Relaxed structures from a DFT study of an O vacancy near the interface of amorphous Al2O3 on amorphous In3GaZn2O8

They can include metastable forms and reference structures, such as a clean host or a free molecule. Learned potentials proposed many of the starting structures, and made any amorphous part.

A reaction's end (Al52Ga10HIn30O157Zn20, charge +1), relaxed in HSE06:
270
Lattice="11 0 0 0 11 0 0 0 26.1985" pbc="T T T"
O 0.355 10.127 0.222
In 8.255 3.564 0.252
O 7.62 9.553 0.289
O 5.588 7.205 0.633
In 2.577 3.658 0.659
Zn 3.5 0.248 0.777
In 3.491 7.261 1.021
Zn 7.808 0.571 1.094
O 6.002 3.16 1.106
Ga 5.786 5.286 1.055
In 9.451 9.122 1.097
O 9.372 4.992 1.16
O 1.421 7.857 1.174
In 0.009 6.248 1.301
O 3.896 5.162 1.387
O 9.039 2.134 1.619
Zn 10.962 2.317 1.595
H 5.794 10.518 1.668
O 3.361 1.958 1.831
Zn 1.493 9.822 1.984
O 6.181 0.21 2.212
O 9.425 7.468 2.352
O 1.278 3.453 2.469
O 0.857 0.721 2.617
O 8.88 10.53 2.584
In 5.291 2.121 2.75
Zn 8.472 5.636 2.763
O 6.541 5.673 2.755
O 3.828 7.235 3.085
Ga 2.281 1.734 3.402
Zn 4.096 5.178 3.434
In 3.984 9.47 3.448
Zn 8.801 2.637 3.514
O 0.52 6.402 3.491
Ga 10.349 0.025 3.594
O 0.219 9.365 3.608
O 7.074 1.876 3.918
O 9.41 4.391 4.035
O 5.949 9.013 4.033
O 3.688 0.544 4.145
O 4.728 3.527 4.146
Ga 10.169 7.675 4.076
In 0.622 4.363 4.293
Zn 2.238 7.065 4.251
In 7.229 10.633 4.269
In 6.39 6.975 4.518
O 9.973 1.467 4.604
O 2.622 5.253 4.828
O 8.479 7.196 4.926
O 1.769 2.545 4.987
O 2.866 8.701 5.164
Zn 1.098 9.43 5.406
In 6.281 2.91 5.588
O 8.863 10.145 5.574
O 6.857 5.005 5.652
O 10.816 7.996 5.841
Zn 4.342 0.526 5.982
O 6.38 0.485 6.031
In 8.945 4.889 6.083
O 5.134 6.953 6.185
In 3.062 3.888 6.26
O 0.093 4.836 6.254
In 9.155 1.029 6.518
Zn 1.17 1.559 6.591
O 4.51 2.407 6.598
O 8.074 2.917 6.739
In 8.885 8.356 6.833
O 1.064 10.625 6.863
Zn 0.364 6.529 7.072
In 3.865 8.268 7.063
Zn 5.83 5.486 7.262
O 10.576 2.087 7.477
O 4.296 10.289 7.532
O 9.319 6.363 7.609
O 2.115 2.804 7.807
O 1.768 7.748 7.825
O 7.152 8.712 7.904
O 4.144 4.728 8.044
In 6.427 10.74 8.021
Ga 0.906 9.442 8.235
O 8.36 0.534 8.421
In 4.003 2.501 8.697
O 10.159 9.064 8.742
O 5.948 1.697 8.945
In 7.75 2.769 8.852
O 6.787 4.822 8.881
In 0.338 2.993 9.142
O 4.359 8.002 9.148
Zn 8.602 5.576 9.247
O 9.396 3.824 9.718
Zn 2.238 7.493 9.786
In 6.535 8.097 9.8
O 1.818 9.611 9.828
In 3.959 10.045 9.84
O 3.307 0.995 9.947
In 4.765 5.22 10.012
O 6.073 10.116 10.137
In 9.231 0.111 10.246
O 10.898 1.255 10.3
Ga 10.108 8.049 10.331
O 1.762 3.798 10.403
O 8.464 7.185 10.387
O 0.484 6.909 10.61
Zn 1.563 0.433 10.655
O 4.557 3.268 10.694
Zn 5.908 1.665 10.945
O 7.937 1.692 10.909
O 3.171 6.333 11.032
O 5.96 6.515 11.102
O 9.81 9.509 11.51
Ga 2.934 2.873 11.586
In 9.151 3.001 11.919
In 1.365 5.365 11.852
O 3.713 9.523 12.008
Zn 7.805 6.449 12.157
O 2.092 1.383 12.289
In 4.453 7.469 12.292
O 10.811 3.998 12.426
O 7.899 4.58 12.621
O 5.344 1.208 12.706
O 6.191 8.518 12.755
Zn 5.501 10.317 12.824
O 2.883 4.193 12.854
O 10.017 1.415 13.303
Ga 9.902 8.982 13.308
O 8.674 7.606 13.507
Ga 0.838 1.465 13.594
O 0.608 8.406 13.747
In 2.458 9.444 13.664
O 0.839 5.701 13.987
O 3.395 7.523 14.019
Al 10.934 4.234 14.149
Ga 5.899 2.04 14.22
O 5.664 3.882 14.275
Al 7.502 4.232 14.305
O 7.708 2.427 14.445
Zn 3.841 4.494 14.396
In 7.107 8.505 14.619
O 1.37 10.984 14.557
O 0.927 2.907 14.738
O 6.352 10.458 14.696
O 9.425 9.956 14.83
O 9.422 4.509 15.018
Al 0.731 7.103 14.953
In 9.142 1.101 15.217
O 7.266 5.709 15.383
O 3.048 9.38 15.734
O 5.255 1.579 15.945
O 4.046 5.775 15.94
O 10.188 7.266 15.864
Al 3.626 7.632 15.868
Al 8.966 5.967 15.959
O 5.614 7.685 15.982
O 1.906 6.87 16.216
Al 6.153 0.07 16.31
O 3.007 3.534 16.297
Al 9.76 8.976 16.305
Al 1.817 10.542 16.265
Al 5.763 5.864 16.431
Al 1.212 2.659 16.496
O 8.072 8.499 16.634
O 10.377 2.091 16.694
Al 2.374 5.198 16.725
O 7.83 0.431 16.802
O 2.028 1.157 16.899
O 0.284 9.732 16.941
Al 4.546 2.882 16.965
O 0.646 4.32 17.075
O 5.74 4.193 17.259
Al 9.783 3.596 17.442
O 5.502 9.861 17.42
O 8.896 5.174 17.54
Al 6.54 8.289 17.511
O 8.048 2.907 17.872
O 3.84 7.767 17.88
O 6.633 6.42 17.996
Al 7.277 4.482 18.14
O 2.589 10.278 18.228
Al 7.922 1.248 18.36
Al 4.081 9.42 18.351
O 4.201 2.039 18.456
O 2.539 5.321 18.476
Al 2.535 1.151 18.718
Al 0.833 9.635 18.675
O 1.431 2.594 18.853
Al 2.704 6.981 18.97
Al 1.105 4.389 19.113
O 6.478 0.631 19.193
O 10.197 3.52 19.239
O 1.326 8.02 19.181
O 6.827 8.565 19.266
O 10.158 9.111 19.296
O 9.334 0.909 19.382
O 0.038 5.769 19.51
O 0.788 0.228 19.572
Al 10.892 1.879 19.568
Al 7.223 6.838 19.714
O 7.51 4.772 19.906
Al 10.673 7.465 19.947
Al 5.063 1.567 19.959
Al 9.438 5.068 20.032
O 8.928 6.838 20.092
O 4.533 9.394 20.149
Al 6.383 10.024 20.298
Al 9.484 10.38 20.27
O 3.354 0.9 20.41
O 3.437 6.808 20.563
O 1.839 4.346 20.939
O 5.934 6.425 20.891
O 5.891 2.878 20.964
O 7.978 10.232 21.086
O 0.448 1.931 21.307
Al 6.123 4.683 21.34
Al 4.827 7.804 21.287
Al 0.964 0.217 21.449
O 5.565 0.398 21.407
Al 3.795 10.505 21.494
O 2.082 9.854 21.579
O 9.812 4.671 21.736
Al 2.958 5.524 21.663
O 0.182 7.454 21.654
O 10.421 10.44 21.739
O 6.172 8.807 21.968
Al 1.39 3.118 22.122
O 4.367 4.591 22.235
Al 6.443 1.734 22.268
Al 1.724 8.175 22.408
Al 0.164 5.784 22.58
O 3.645 8.299 22.593
O 8.13 2.218 22.709
Al 7.576 9.538 22.651
O 1.935 6.345 22.835
O 7.178 4.841 22.861
O 2.781 2.401 23.011
Al 8.751 3.955 22.951
O 3.975 10.898 23.314
O 0.722 4.085 23.387
Al 10.49 10.026 23.423
O 0.992 0.437 23.456
Al 4.148 3.402 23.534
O 9.023 8.919 23.47
O 7.042 0.017 23.611
O 5.576 2.355 23.708
Al 2.647 0.854 23.888
O 10.066 6.002 23.935
O 0.77 8.839 23.892
O 5.027 6.439 24.104
Al 8.347 1.233 24.201
Al 4.181 7.914 24.209
Al 6.594 5.817 24.258
Al 9.317 7.439 24.447
Al 5.397 10.776 24.384
O 9.796 0.305 24.57
O 9.33 3.53 24.592
O 7.606 7.181 24.849
O 5.419 9.082 24.826
Al 0.037 3.985 24.985
Al 0.483 0.667 25.33
O 4.01 3.376 25.308
O 2.861 8.085 25.369
O 2.289 0.662 25.564
O 7.437 1.764 25.617
Al 5.603 2.427 25.642
Al 1.069 8.516 25.645
O 6.678 4.758 25.657
O 5.048 0.71 25.824
O 0.374 2.382 25.856
O 10.32 7.791 25.877
Al 6.6 8.271 25.872
O 1.026 4.942 26.144
